Relaxed surfaces of YZr2N3 (P-3m1)

Miller indices refer to the conventional cell with roughly a = 3.3 Å, c = 8.1 Å. A slab's termination, or an adsorbate's site, needn't be the most stable one. Unless it was free, the lattice is the bulk crystal's, which may come from another functional.

A (01-12) slab (12 N, 4 Y and 8 Zr atoms), relaxed in r2SCAN:
24
Lattice="3.2993 0 0 0 9.9354 0 0 0 22.449" pbc="T T F"
N 1.65 1.787 7.685
Y 0 9.917 7.682
Zr 0 3.372 7.85
N 1.65 4.976 7.755
N 1.65 8.154 7.768
Zr 0 6.578 7.914
N 0 3.381 9.938
N 0 6.618 10.002
N 0 9.829 9.967
Y 1.65 1.611 10.09
Zr 1.65 4.998 10.109
Zr 1.65 8.269 10.13
Zr 0 6.597 12.319
Zr 0 9.868 12.34
Y 0 3.32 12.359
N 1.65 8.248 12.447
N 1.65 1.549 12.511
N 1.65 5.036 12.482
Zr 1.65 8.288 14.535
Zr 1.65 1.558 14.599
N 0 6.712 14.681
N 0 9.889 14.694
N 0 3.143 14.764
Y 1.65 4.949 14.767

A (01-12) slab with O added as an adsorbate (24 N, 1 O, 8 Y and 16 Zr atoms), relaxed in r2SCAN with the first 24 atoms held:
49
Lattice="6.5987 0 0 0 9.9354 0 0 0 22.449" pbc="T T F"
N 1.65 1.787 6.435
N 4.949 1.787 6.435
Y 0 9.917 6.432
Y 3.299 9.917 6.432
N 1.65 4.976 6.505
N 4.949 4.976 6.505
N 1.65 8.154 6.518
N 4.949 8.154 6.518
Zr 0 3.372 6.6
Zr 3.299 3.372 6.6
Zr 0 6.578 6.664
Zr 3.299 6.578 6.664
N 0 3.381 8.688
N 3.299 3.381 8.688
N 0 9.829 8.717
N 3.299 9.829 8.717
Y 1.65 1.611 8.84
Y 4.949 1.611 8.84
N 0 6.618 8.752
N 3.299 6.618 8.752
Zr 1.65 4.998 8.859
Zr 4.949 4.998 8.859
Zr 1.65 8.269 8.88
Zr 4.949 8.269 8.88
Y 0.018 3.331 11.137
Y 3.281 3.331 11.137
Zr 0.029 6.61 11.093
Zr 3.27 6.61 11.093
Zr 0.032 9.849 11.112
Zr 3.267 9.849 11.112
N 1.65 5.049 11.249
N 4.949 5.033 11.191
N 1.65 8.269 11.241
N 4.949 8.261 11.185
N 1.65 1.542 11.294
N 4.949 1.539 11.295
N 3.417 6.693 13.249
N 6.481 6.693 13.249
Zr 4.949 8.251 13.266
Zr 1.65 1.573 13.388
Zr 4.949 1.569 13.371
N 0.003 3.136 13.54
N 3.297 3.136 13.54
Y 4.949 4.943 13.486
N 0.002 9.885 13.451
N 3.297 9.885 13.451
Zr 1.65 8.168 13.679
Y 1.65 5.094 13.769
O 1.65 6.964 15.155

A (01-12) slab with O added as an adsorbate (24 N, 1 O, 8 Y and 16 Zr atoms), relaxed in r2SCAN with the first 24 atoms held:
49
Lattice="6.5987 0 0 0 9.9354 0 0 0 22.449" pbc="T T F"
N 1.65 1.787 6.435
N 4.949 1.787 6.435
Y 0 9.917 6.432
Y 3.299 9.917 6.432
N 1.65 4.976 6.505
N 4.949 4.976 6.505
N 1.65 8.154 6.518
N 4.949 8.154 6.518
Zr 0 3.372 6.6
Zr 3.299 3.372 6.6
Zr 0 6.578 6.664
Zr 3.299 6.578 6.664
N 0 3.381 8.688
N 3.299 3.381 8.688
N 0 9.829 8.717
N 3.299 9.829 8.717
Y 1.65 1.611 8.84
Y 4.949 1.611 8.84
N 0 6.618 8.752
N 3.299 6.618 8.752
Zr 1.65 4.998 8.859
Zr 4.949 4.998 8.859
Zr 1.65 8.269 8.88
Zr 4.949 8.269 8.88
Y 0 3.338 11.142
Zr 0 6.575 11.104
Zr 3.299 6.564 11.103
Zr 0 9.86 11.074
Zr 3.299 9.864 11.074
Y 3.299 3.352 11.174
N 1.652 5.048 11.234
N 4.947 5.048 11.234
N 1.655 8.243 11.203
N 4.943 8.243 11.203
N 1.658 1.537 11.257
N 4.941 1.537 11.257
N 0 6.83 13.268
Zr 1.65 8.255 13.288
Zr 4.949 8.255 13.288
Zr 1.643 1.554 13.351
Zr 4.956 1.554 13.351
N 0 2.965 13.401
N 0 9.865 13.41
N 3.299 9.867 13.391
N 3.299 6.743 13.476
N 3.299 3.062 13.577
Y 1.549 4.929 13.869
Y 5.051 4.929 13.87
O 0 4.988 15.247

A (01-12) slab with O added as an adsorbate (24 N, 1 O, 8 Y and 16 Zr atoms), relaxed in r2SCAN with the first 24 atoms held:
49
Lattice="6.5987 0 0 0 9.9354 0 0 0 22.449" pbc="T T F"
N 1.65 1.787 6.435
N 4.949 1.787 6.435
Y 0 9.917 6.432
Y 3.299 9.917 6.432
N 1.65 4.976 6.505
N 4.949 4.976 6.505
N 1.65 8.154 6.518
N 4.949 8.154 6.518
Zr 0 3.372 6.6
Zr 3.299 3.372 6.6
Zr 0 6.578 6.664
Zr 3.299 6.578 6.664
N 0 3.381 8.688
N 3.299 3.381 8.688
N 0 9.829 8.717
N 3.299 9.829 8.717
Y 1.65 1.611 8.84
Y 4.949 1.611 8.84
N 0 6.618 8.752
N 3.299 6.618 8.752
Zr 1.65 4.998 8.859
Zr 4.949 4.998 8.859
Zr 1.65 8.269 8.88
Zr 4.949 8.269 8.88
Y 0.019 3.304 11.132
Y 3.28 3.304 11.132
Zr 0.03 6.623 11.09
Zr 3.27 6.623 11.09
Zr 0.04 9.871 11.082
Zr 3.259 9.871 11.082
N 4.949 1.556 11.224
N 4.949 5.044 11.237
N 4.949 8.248 11.181
N 1.65 1.531 11.299
N 1.65 5.044 11.254
N 1.65 8.246 11.269
N 3.473 9.886 13.231
N 6.425 9.886 13.231
Zr 4.949 1.552 13.308
Zr 4.949 8.278 13.262
N 0.014 3.122 13.546
N 3.286 3.122 13.546
Y 4.949 4.947 13.526
N 0.008 6.735 13.46
N 3.291 6.735 13.46
Zr 1.65 1.492 13.578
Y 1.65 4.965 13.552
Zr 1.65 8.401 13.564
O 1.65 9.875 14.947

A (01-12) slab with O added as an adsorbate (24 N, 1 O, 8 Y and 16 Zr atoms), relaxed in r2SCAN with the first 24 atoms held:
49
Lattice="6.5987 0 0 0 9.9354 0 0 0 22.449" pbc="T T F"
N 1.65 1.787 6.435
N 4.949 1.787 6.435
Y 0 9.917 6.432
Y 3.299 9.917 6.432
N 1.65 4.976 6.505
N 4.949 4.976 6.505
N 1.65 8.154 6.518
N 4.949 8.154 6.518
Zr 0 3.372 6.6
Zr 3.299 3.372 6.6
Zr 0 6.578 6.664
Zr 3.299 6.578 6.664
N 0 3.381 8.688
N 3.299 3.381 8.688
N 0 9.829 8.717
N 3.299 9.829 8.717
Y 1.65 1.611 8.84
Y 4.949 1.611 8.84
N 0 6.618 8.752
N 3.299 6.618 8.752
Zr 1.65 4.998 8.859
Zr 4.949 4.998 8.859
Zr 1.65 8.269 8.88
Zr 4.949 8.269 8.88
Y 0 3.324 11.116
Y 3.299 3.324 11.116
Zr 0.026 6.629 11.116
Zr 3.273 6.629 11.115
Zr 0.029 9.838 11.111
Zr 3.27 9.838 11.11
N 1.65 5.044 11.24
N 4.949 5.046 11.222
N 1.65 8.26 11.162
N 4.949 8.251 11.225
N 1.65 1.538 11.272
N 4.949 1.535 11.28
Zr 4.949 8.264 13.315
Zr 1.65 1.571 13.362
Zr 4.949 1.569 13.359
N 3.342 6.689 13.368
N 6.555 6.689 13.368
N 3.319 9.913 13.401
N 6.579 9.914 13.401
N 0.006 3.138 13.51
N 3.294 3.138 13.51
Y 4.949 4.951 13.529
Y 1.65 4.962 13.553
Zr 1.649 8.265 13.853
O 1.65 8.103 15.633

A (01-12) slab (24 N, 8 Y and 16 Zr atoms), relaxed in r2SCAN with the first 24 atoms held:
48
Lattice="6.5987 0 0 0 9.9354 0 0 0 22.449" pbc="T T F"
N 1.65 1.787 6.435
N 4.949 1.787 6.435
Y 0 9.917 6.432
Y 3.299 9.917 6.432
N 1.65 4.976 6.505
N 4.949 4.976 6.505
N 1.65 8.154 6.518
N 4.949 8.154 6.518
Zr 0 3.372 6.6
Zr 3.299 3.372 6.6
Zr 0 6.578 6.664
Zr 3.299 6.578 6.664
N 0 3.381 8.688
N 3.299 3.381 8.688
N 0 9.829 8.717
N 3.299 9.829 8.717
Y 1.65 1.611 8.84
Y 4.949 1.611 8.84
N 0 6.618 8.752
N 3.299 6.618 8.752
Zr 1.65 4.998 8.859
Zr 4.949 4.998 8.859
Zr 1.65 8.269 8.88
Zr 4.949 8.269 8.88
Y 0 3.318 11.107
Y 3.299 3.318 11.107
Zr 0 6.598 11.063
Zr 3.299 6.598 11.063
Zr -0.001 9.868 11.085
Zr 3.3 9.868 11.085
N 1.65 5.036 11.233
N 4.949 5.036 11.233
N 1.65 8.248 11.201
N 4.949 8.247 11.2
N 1.65 1.547 11.263
N 4.949 1.548 11.262
Zr 4.949 1.555 13.35
Zr 1.65 8.281 13.287
Zr 4.949 8.282 13.287
Zr 1.65 1.557 13.351
N 0 6.711 13.44
N 3.299 6.711 13.44
N 3.3 9.888 13.446
N 6.598 9.888 13.446
N 0 3.136 13.519
N 3.299 3.136 13.519
Y 1.65 4.949 13.519
Y 4.949 4.949 13.519
